Relaxed surfaces of Na8As2S (C2/m)

Miller indices refer to the conventional cell with roughly a = 17.3 Å, b = 4.9 Å, c = 6.8 Å, beta = 112.3°. A slab's termination, or an adsorbate's site, needn't be the most stable one. Unless it was free, the lattice is the bulk crystal's, which may come from another functional.

A (11-1) slab (10 As, 40 Na and 5 S atoms), relaxed in r2SCAN+rVV10:
55
Lattice="8.2891 0 0 -4.0738 7.8581 0 0 0 33.8976" pbc="T T F"
Na 6.359 3.446 7.698
Na 2.896 5.549 7.97
Na -1.259 7.62 7.95
Na 1.22 2.624 8.215
As 4.02 2.679 9.041
As 0.076 5.254 8.951
S 0.115 0.052 9.068
Na 5.61 0.241 9.561
Na 5.444 5.397 9.988
Na 2.16 1.047 10.742
Na 2.289 4.318 10.802
Na -0.81 3.082 11.022
Na -0.245 6.025 11.779
Na 3.877 7.584 11.878
Na 4.424 2.616 12.139
As 5.407 5.357 12.948
S 5.365 0.049 12.995
As 1.349 2.672 13.059
Na 2.474 5.387 13.93
Na 2.627 0.194 14.008
Na 7.311 1.422 14.333
Na -0.681 4.346 14.535
Na 4.393 3.35 15.23
Na 5.055 6.186 15.72
Na 1.172 7.695 15.959
Na 1.373 2.626 16.147
S 2.532 0.052 16.949
As 6.698 2.659 16.928
As 2.58 5.303 16.97
Na -0.383 5.336 17.75
Na 8.106 0.267 17.939
Na 4.224 1.776 18.178
Na 4.886 4.612 18.668
Na 1.671 3.616 19.363
Na 1.967 6.54 19.565
Na -1.637 7.768 19.89
Na 6.804 2.575 19.968
As -0.359 5.29 20.839
S 7.988 0.055 20.902
As 3.872 2.605 20.95
Na 4.855 5.345 21.758
Na 5.401 0.378 22.019
Na 1.234 1.937 22.119
Na 1.8 4.88 22.876
Na -1.299 3.644 23.096
Na -1.17 6.915 23.155
Na 3.835 2.565 23.909
Na 3.669 7.721 24.336
S 4.948 0.052 24.83
As 0.914 2.708 24.947
As 5.259 5.283 24.856
Na -0.231 5.337 25.683
Na 2.249 0.341 25.947
Na 6.383 2.413 25.927
Na 2.92 4.515 26.2

A (201) slab (6 As, 24 Na and 3 S atoms), relaxed in r2SCAN+rVV10:
33
Lattice="4.8848 0 0 2.4424 12.6848 0 0 0 26.1921" pbc="T T F"
Na 4.885 1.27 7.237
Na 4.885 11.019 7.757
Na 4.885 7.75 7.983
Na 2.442 3.97 8.226
As 2.442 1.101 8.819
As 2.442 9.386 8.886
S 4.885 5.189 9.032
Na 2.442 12.152 9.755
Na 2.442 6.661 9.873
Na 4.885 2.568 10.095
Na 4.885 9.761 10.477
Na 4.885 6.029 11.616
Na 2.442 0.482 11.904
Na 2.442 3.662 11.97
Na 2.442 9.124 12.304
As 4.885 2.009 13.014
S 4.885 10.514 13.096
As 2.442 6.334 13.178
Na 2.442 11.904 13.888
Na 4.885 4.682 14.222
Na 4.885 7.862 14.288
Na 2.442 2.315 14.576
Na 4.885 11.268 15.715
Na 2.442 5.775 16.097
Na 4.885 1.683 16.319
Na 2.442 8.876 16.437
S 2.442 3.155 17.16
As 2.442 11.642 17.306
As 4.885 7.243 17.373
Na 4.885 4.374 17.966
Na 2.442 0.594 18.209
Na 4.885 10.01 18.436
Na 2.442 7.074 18.955

A (40-1) slab (6 As, 24 Na and 3 S atoms), relaxed in r2SCAN+rVV10:
33
Lattice="4.8848 0 0 2.4424 12.8227 0 0 0 26.609" pbc="T T F"
Na 2.442 7.394 7.672
Na 2.442 1.151 8.236
Na 4.885 5.622 8.152
Na 2.442 10.249 8.67
As 2.442 4.354 9.143
As 4.885 8.491 9.108
S 4.885 0.091 9.237
Na 4.885 2.768 9.158
Na 4.885 11.538 10.304
Na 2.442 7.185 10.506
Na 4.885 5.042 11.099
Na 2.442 2.617 11.548
Na 4.885 0.463 12.047
Na 4.885 8.677 12.087
Na 2.442 10.26 13.036
As 4.885 11.824 13.236
S 2.442 7.531 13.305
As 4.885 3.237 13.373
Na 2.442 4.801 13.573
Na 4.885 6.385 14.522
Na 2.442 1.776 14.562
Na 2.442 12.445 15.061
Na 4.885 10.02 15.51
Na 2.442 7.876 16.103
Na 4.885 3.523 16.305
S 2.442 2.148 17.372
As 4.885 6.57 17.501
As 2.442 10.707 17.466
Na 4.885 12.293 17.451
Na 2.442 4.812 17.939
Na 4.885 1.087 18.373
Na 4.885 9.44 18.457
Na 2.442 7.667 18.937

A (71-1) slab (10 As, 40 Na and 5 S atoms), relaxed in r2SCAN+rVV10 with the first 19 atoms held:
55
Lattice="8.2891 0 0 3.8684 14.2529 0 0 0 24.7838" pbc="T T F"
Na 5.54 0.965 10.601
Na 7.888 10.255 10.618
Na 4.45 7.098 10.846
Na 10.371 12.294 10.817
Na 7.197 5.251 11.791
Na 4.829 10.448 11.762
Na 8.16 2.327 12.007
Na 9.68 7.291 11.99
S 5.41 3.293 12.392
As 6.74 8.067 12.41
As 7.949 12.771 12.373
Na 2.661 4.258 12.777
Na 5.01 13.547 12.794
Na 3.624 1.334 12.993
Na 9.861 10.39 13.022
Na 10.239 13.74 13.937
Na 4.318 8.544 13.967
Na 5.281 5.62 14.183
Na 6.801 10.583 14.166
Na 4.468 3.822 6.693
Na 7.335 13.281 6.7
Na 9.155 10.073 7.797
Na 6.927 0.556 7.869
As 4.277 1.321 8.038
Na 5.11 8.84 7.973
S 6.714 11.064 8.085
As 5.38 6.069 8.155
Na 7.527 4.329 8.379
Na 2.585 6.598 8.515
Na 4.244 11.738 8.804
Na 1.772 2.052 9.261
Na 7.613 7.193 9.594
Na 6.84 13.362 9.774
Na 4.283 3.921 9.855
As 10.865 9.495 10.015
S 3.918 14.195 10.141
As 1.307 4.732 10.306
As 1.225 1.853 14.478
S 2.482 6.643 14.643
As 3.824 11.343 14.769
Na 6.538 2.665 14.929
Na 7.849 7.476 15.009
Na 7.077 13.645 15.19
Na 9.049 4.533 15.523
Na 10.446 9.1 15.98
Na 12.104 14.24 16.269
Na 3.294 2.256 16.405
As 5.441 0.516 16.629
As 6.544 5.264 16.746
S 7.976 9.774 16.699
Na 9.579 11.998 16.811
Na 3.894 6.029 16.915
Na 5.535 10.765 16.987
Na 6.353 2.763 18.091
Na 7.354 7.557 18.084

A (91-1) slab (12 As, 48 Na and 6 S atoms), relaxed in r2SCAN+rVV10 with the first 24 atoms held:
66
Lattice="8.2891 0 0 0.9897 17.6799 0 0 0 25.3595" pbc="T T F"
Na 1.918 0.051 10.933
Na 1.207 9.604 10.918
S 6.747 10.609 11.181
Na 2.297 3.488 11.429
Na 3.998 11.615 11.444
As 5.417 5.869 11.75
Na 7.148 0.383 12.044
Na 4.961 8.739 12.019
Na 2.478 6.691 12.072
Na 5.655 16.015 12.098
As 4.209 1.205 12.366
Na 7.329 3.586 12.687
Na 6.618 13.139 12.672
S 3.868 14.145 12.935
Na 7.707 7.023 13.183
Na 1.119 15.15 13.198
As 2.538 9.404 13.504
Na 4.269 3.918 13.798
Na 7.888 10.226 13.826
Na 2.082 12.275 13.773
Na 1.786 1.87 13.852
As 1.33 4.74 14.12
Na 4.45 7.122 14.441
Na 3.739 16.674 14.426
Na 2.898 13.92 7.285
Na 6.397 2.663 7.535
Na 2.014 9.043 7.889
Na 2.496 1.452 7.972
S 4.025 3.679 8.007
Na 1.502 4.435 8.173
As 3.838 16.37 8.408
Na 1.031 16.966 8.678
Na 5.375 10.987 8.798
Na 6.064 14.777 8.762
As 2.661 11.542 8.89
Na 3.947 6.037 9.255
S 1.229 6.968 9.468
Na 5.098 0.056 9.67
As 8.219 2.276 9.783
Na 7.048 8.015 10.039
Na 8.508 12.54 10.015
Na 7.628 5.085 10.091
Na 5.229 3.138 10.413
Na 2.748 14.464 10.362
As 8.068 15.323 10.692
S 8.214 0.123 14.774
Na 5.314 0.909 15.011
Na 4.693 10.397 15.09
As 8.061 13.085 15.179
Na 1.245 7.524 15.372
Na 5.05 13.766 15.516
Na 7.88 2.71 15.735
As 6.789 8.435 15.853
Na 7.523 15.787 15.942
Na 6.907 5.675 16.314
Na 1.623 10.572 16.325
S 5.398 3.42 16.417
Na 2.911 4.333 16.504
Na 1.93 13.626 16.985
As 4.958 16.579 17.032
Na 6.817 11.407 17.097
Na 2.318 17.405 17.093
As 3.971 11.776 17.559
Na 4.895 9.109 17.968
Na 4.793 1.348 18.056
Na 4.883 14.229 18.682

A (60-1) slab (8 As, 32 Na and 4 S atoms), relaxed in r2SCAN+rVV10 with the first 14 atoms held:
44
Lattice="4.8848 0 0 2.4424 18.5738 0 0 0 27.0451" pbc="T T F"
Na 4.885 8.741 11.618
Na 2.442 4.688 11.998
As 2.442 10.281 12.041
As 4.885 14.361 13.033
Na 2.442 1.38 13.076
Na 2.442 15.901 13.457
Na 2.442 8.038 13.939
Na 2.442 12.711 13.888
S 0 0 13.954
Na 4.885 5.862 14.02
Na 4.885 10.535 13.969
Na 4.885 2.673 14.451
Na 4.885 17.194 14.831
As 2.442 4.213 14.875
Na 2.442 13.675 7.58
S 4.885 12.338 8.428
Na 4.885 1.142 8.458
Na 4.885 17.895 8.508
Na 4.885 14.908 9
Na 2.442 11.003 9.164
As 2.442 16.479 9.24
As 2.442 1.889 10.122
Na 4.885 3.65 10.119
Na 2.442 7.313 10.43
Na 2.442 14.144 11.097
Na 4.885 0.344 11.167
S 4.885 6.127 11.206
Na 4.885 11.947 11.199
Na 4.885 16.73 11.27
As 4.885 8.257 15.915
Na 4.885 14.008 15.939
Na 2.442 9.714 16.396
Na 2.442 6.653 16.585
S 2.442 12.385 16.679
Na 2.442 18.257 16.751
Na 2.442 2.185 16.87
Na 4.885 4.445 16.897
Na 4.885 11.193 17.43
Na 2.442 14.823 17.814
As 4.885 16.592 17.81
As 4.885 2.111 18.777
Na 2.442 0.518 19.273
Na 2.442 17.283 19.493
Na 2.442 3.472 19.802

A (111) slab (6 As, 24 Na and 3 S atoms), relaxed in r2SCAN+rVV10 with the first 13 atoms held:
33
Lattice="8.2891 0 0 -1.1951 8.7703 0 0 0 25.6314" pbc="T T F"
Na 4.961 2.674 10.946
Na 3.123 6.103 11.149
As 2.538 1.189 11.612
Na 1.207 3.775 11.81
Na 7.888 0.867 12.434
S 6.747 3.512 12.816
Na 3.633 8.527 12.766
Na 0.376 7.268 12.865
Na 5.606 6.158 13.198
Na 3.998 3.25 13.821
As 2.667 5.836 14.02
Na 2.082 0.922 14.482
Na 0.244 4.35 14.685
Na -0.535 4.532 7.402
As 5.444 3.129 8.214
Na 4.303 5.755 8.324
Na 2.637 2.992 8.945
Na 7.414 1.306 9.069
Na 4.519 0.331 9.24
S 1.283 5.333 9.325
Na 0.11 7.771 9.828
Na 6.844 4.93 10.31
As 5.535 7.612 10.475
As 6.764 8.183 15.156
Na 6.65 2.094 15.321
Na 3.9 8.024 15.804
S 3.922 1.692 16.306
Na 0.686 6.694 16.391
Na 6.08 5.719 16.563
Na 2.568 4.033 16.686
Na 0.902 1.27 17.307
As -0.239 3.896 17.417
Na 5.74 2.493 18.23

A (20-1) slab (8 As, 32 Na and 4 S atoms), relaxed in r2SCAN+rVV10 with the first 18 atoms held:
44
Lattice="8.9174 0 0 -2.6759 9.3961 0 0 0 27.0918" pbc="T T F"
As 0.377 2.647 11.454
As -0.961 7.345 11.454
Na 6.107 1.739 11.976
Na 4.769 6.437 11.976
Na 7.244 4.603 12.153
Na 5.906 9.301 12.153
Na 2.455 0.699 12.732
Na 1.117 5.397 12.732
S 4.999 3.963 13.546
S 3.661 8.661 13.546
Na -0.036 2.529 14.36
Na -1.374 7.227 14.36
Na 2.754 3.324 14.938
Na 1.416 8.022 14.938
Na 5.229 1.489 15.116
Na 3.891 6.187 15.116
As 2.041 0.581 15.638
As 0.704 5.279 15.638
Na 2.539 1.263 7.055
S -2.356 9.343 7.641
Na 3.822 8.633 7.862
Na 4.536 3.97 8.235
Na 0.665 7.885 8.726
Na 7.705 1.797 9.03
As 4.642 1.26 9.228
Na 6.148 7.158 9.17
As 3.279 6.171 9.46
Na 0.694 4.947 9.767
Na 1.695 0.669 9.857
Na 3.349 3.485 11.006
Na 2.165 8.257 11.171
Na 6.496 4.368 15.921
Na 5.311 9.14 16.086
Na 0.724 2.559 17.235
Na -0.951 7.678 17.325
As 5.381 6.454 17.632
As 6.694 1.968 17.864
Na 2.512 5.467 17.922
Na 3.631 1.431 18.061
Na -0.922 4.74 18.365
Na 4.124 8.655 18.857
Na 4.838 3.992 19.229
S 2.098 3.281 19.451
Na -0.121 1.965 20.037

A (100) slab (4 As, 16 Na and 2 S atoms), relaxed in r2SCAN+rVV10 with the first 8 atoms held:
22
Lattice="4.8848 0 0 0 6.6968 0 0 0 29.1659" pbc="T T F"
Na 2.442 1.225 12.106
Na 0 5.058 13.476
S 2.442 3.436 13.687
Na 0 1.814 13.898
Na 2.442 5.647 15.268
Na 2.442 2.023 16.227
As 0 0.167 16.303
Na 0 4.029 17.074
Na 0 2.754 6.87
As 2.442 3.509 8.358
Na 0 5.262 8.598
Na 2.442 0.657 9.129
Na 0 2.679 10.059
As 0 0.015 11.095
Na 2.442 4.819 11.146
Na 2.442 6.274 18.19
Na 0 1.555 18.986
As 2.442 3.429 18.967
Na 0 4.573 19.977
Na 2.442 1.691 21.28
S 0 0.142 21.401
Na 2.442 5.444 21.636

A (401) slab (8 As, 32 Na and 4 S atoms), relaxed in r2SCAN+rVV10 with the first 15 atoms held:
44
Lattice="4.8848 0 0 2.4424 18.4152 0 0 0 27.2354" pbc="T T F"
As 2.442 8.04 11.723
Na 2.442 2.116 11.915
Na 4.885 9.752 12.446
As 4.885 3.828 12.638
Na 4.885 13.438 13.125
Na 2.442 16.613 13.108
Na 4.885 6.72 13.15
S 4.885 18.17 13.609
Na 4.885 1.311 14.11
Na 2.442 4.486 14.093
Na 2.442 11.204 14.068
As 2.442 14.096 14.581
Na 2.442 8.172 14.773
Na 4.885 15.808 15.303
As 4.885 9.884 15.495
Na 4.885 1.913 7.168
Na 4.885 17.454 8.264
As 2.442 1.972 8.829
Na 4.885 14.303 9.24
As 2.442 16.067 9.749
Na 4.885 3.469 9.776
Na 4.885 0.497 9.973
Na 4.885 7.704 10.152
Na 2.442 10.635 10.33
S 4.885 12.02 10.821
Na 2.442 5.182 11.211
Na 4.885 16.883 11.192
Na 2.442 13.638 11.304
Na 4.885 4.272 15.914
Na 2.442 1.061 16
Na 4.885 12.767 16.003
S 2.442 5.879 16.393
Na 4.885 7.269 16.84
Na 2.442 10.51 16.924
Na 2.442 17.351 17.132
As 4.885 1.821 17.451
Na 2.442 14.256 17.56
Na 2.442 3.618 17.975
As 4.885 16.006 18.434
Na 4.885 10.613 18.79
Na 2.442 0.501 18.905
S 2.442 11.975 19.184
Na 4.885 13.443 19.769
Na 2.442 16.268 20.003

A (110) slab (6 As, 24 Na and 3 S atoms), relaxed in r2SCAN+rVV10 with the first 13 atoms held:
33
Lattice="6.6968 0 0 -3.2608 8.2288 0 0 0 28.5296" pbc="T T F"
Na 4.849 2.904 11.79
Na 1.225 3.819 12.075
S 3.436 5.329 12.544
Na -1.05 6.839 13.013
Na 2.023 7.754 13.298
Na 2.843 1.369 13.871
As 0.008 2.105 14.1
Na -1.639 4.402 14.814
Na 1.814 4.806 14.939
As 0.167 7.103 15.653
Na -2.668 7.839 15.882
Na 4.849 1.454 16.455
Na 1.225 2.369 16.739
Na 1.043 5.518 7.549
S 3.407 6.84 8.188
Na 4.03 4.155 8.374
Na 1.641 0.946 8.562
Na 5.241 0.903 8.826
As 0.063 3.481 9.341
Na -1.388 6.142 10.105
Na 1.931 6.257 10.403
As 3.414 0.313 10.992
Na 0.603 1.047 11.35
S 3.468 3.798 17.193
Na -1.061 5.39 17.614
Na 2.111 6.168 18.029
Na -0.383 8.128 18.433
As 0.003 0.655 18.883
Na 5.25 3.144 19.515
Na 1.651 3.149 19.753
As 0.208 5.532 20.17
Na -2.185 6.769 20.702
Na 1.563 7.843 20.937

A (91-1) slab (12 As, 48 Na and 6 S atoms), relaxed in r2SCAN+rVV10 with the first 26 atoms held:
66
Lattice="8.2891 0 0 0.9897 17.6799 0 0 0 25.3725" pbc="T T F"
Na 3.624 1.665 10.892
Na 6.801 10.989 10.918
Na 2.131 17.297 10.946
Na 4.318 8.941 10.972
As 3.862 11.811 11.24
Na 5.281 6.065 11.546
Na 6.982 14.192 11.561
S 2.532 7.071 11.809
Na 8.071 8.076 12.072
Na 7.36 17.629 12.057
As 1.202 2.33 12.378
Na 0.745 5.2 12.647
Na 6.552 3.152 12.7
Na 1.44 12.476 12.726
Na 3.922 14.524 12.672
As 0.983 15.346 12.994
Na 3.114 0.047 13.315
Na 2.403 9.6 13.3
S 7.942 10.606 13.563
Na 3.492 3.484 13.811
Na 5.193 11.611 13.826
As 6.612 5.866 14.132
Na 0.054 0.38 14.426
Na 6.156 8.736 14.401
Na 3.673 6.687 14.454
Na 6.85 16.011 14.48
Na 0.735 2.361 6.739
Na 4.06 3.464 7.75
As 1.662 4.782 7.862
Na 6.923 10.322 7.907
Na 3.448 16.785 8.148
Na 4.101 6.833 8.167
S 0.054 0.204 8.261
Na 7.803 15.546 8.399
Na 7.156 5.3 8.605
Na 5.875 0.795 9.016
As 7.959 12.802 8.98
Na 1.027 7.222 9.337
Na 1.91 11.16 9.294
Na 5.171 13.47 9.264
As 6.511 7.957 9.496
Na 0.16 2.649 9.757
S 5.548 3.384 10.009
Na 1.892 14.085 10.322
As 5.128 16.467 10.434
Na 2.739 4.546 10.501
As 5.346 1.209 14.939
Na 7.735 13.13 14.872
Na 0.293 3.591 15.051
S 4.926 14.292 15.363
Na 2.025 15.027 15.615
As 3.963 9.719 15.876
Na 1.158 10.454 16.035
Na 5.302 4.206 16.108
Na 8.564 6.516 16.078
As 2.515 4.875 16.393
Na 4.599 16.882 16.356
Na 3.318 12.377 16.768
Na 2.671 2.13 16.974
S 2.131 17.472 17.111
Na 7.026 0.892 17.225
Na 6.373 10.843 17.205
Na 3.55 7.355 17.466
As 8.812 12.894 17.51
Na 6.414 14.212 17.623
Na 1.45 15.315 18.633
